Relaxed structures from a DFT study of the aqueous cleavage of the Si-Si bond of SiH2F-SiH3 (a cluster model of silicon) by OH⁻; 3 further explicit waters

They can include metastable forms and fragments. Learned potentials proposed many of the starting structures.

The reactants' complex (1 F, 12 H, 4 O and 2 Si atoms, charge -1, singlet), relaxed in B3LYP-D4 in a continuum of water:
19
pbc="F F F"
F 1.143 -2.193 0.858
Si 1.228 -1.052 2.042
Si -0.555 0.465 1.862
O 1.452 0.419 -0.524
O -0.845 -2.345 -1.342
O -0.493 0.101 -2.232
O -1.649 2.362 -1.624
H 2.575 -0.444 1.989
H 1.132 -1.858 3.289
H -0.065 1.852 1.673
H -1.358 0.432 3.117
H -1.443 0.08 0.74
H 1.568 1.374 -0.419
H -0.209 -2.401 -0.612
H -0.717 -1.41 -1.711
H 0.711 0.319 -1.215
H -0.148 0.11 -3.136
H -1.197 1.486 -1.875
H -1.131 2.702 -0.88

The products' complex (1 F, 12 H, 4 O and 2 Si atoms, charge -1, singlet), relaxed in B3LYP-D4 in a continuum of water:
19
pbc="F F F"
F -1.702 3.43 -0.61
Si -0.611 2.359 0.013
Si 2.241 -0.252 0.782
O -1.19 -2.818 -0.701
O -0.315 -0.66 -2.288
O -1.762 -1.006 1.391
O -1.029 0.863 -0.287
H 0.663 2.783 -0.628
H -0.591 2.707 1.46
H 1.785 0.951 1.519
H 3.604 -0.615 1.248
H 2.286 0.036 -0.671
H -1.414 -2.28 0.091
H -0.843 -2.147 -1.331
H -0.554 -0.024 -1.541
H 0.652 -0.625 -2.344
H -1.062 -1.077 2.057
H -1.477 -0.244 0.795
H 1.319 -1.382 1.045

An intermediate (1 F, 12 H, 4 O and 2 Si atoms, charge -1, singlet), relaxed in B3LYP-D4 in a continuum of water:
19
pbc="F F F"
F -0.724 -2.06 -1.287
Si -1.073 -1.176 0.321
Si -1.53 0.689 -1.054
O 0.846 1.353 1.955
O 1.848 -1.383 -1.968
O -1.248 -0.32 1.903
O 2.38 0.831 -0.283
H -2.194 -2.132 0.551
H 0.299 -1.574 0.728
H -0.368 1.066 -1.909
H -2.651 0.396 -1.997
H -1.923 1.924 -0.31
H 1.359 1.172 2.756
H 2.011 -0.624 -1.365
H 0.928 -1.66 -1.767
H 0.052 0.75 2.01
H -2.096 0.13 2.032
H 2.268 1.624 -0.828
H 1.816 0.995 0.513

An intermediate (1 F, 12 H, 4 O and 2 Si atoms, charge -1, singlet), relaxed in B3LYP-D4 in a continuum of water:
19
pbc="F F F"
F 1.512 -0.65 -2.152
Si 1.54 -1.827 -1.012
Si -2.175 -0.953 0.641
O 1.724 1.167 1.494
O -0.587 2.359 0.57
O -0.15 1.8 -2.129
O 0.962 -1.243 0.387
H 0.706 -2.911 -1.565
H 2.961 -2.188 -0.858
H -2.645 0.45 1.03
H -3.04 -1.73 1.621
H -3.041 -1.114 -0.599
H 1.782 1.069 2.457
H 0.232 1.977 0.969
H -1.287 1.721 0.799
H 1.522 0.263 1.156
H 0.39 0.993 -2.126
H -0.102 -1.183 0.495
H -0.304 2 -1.176
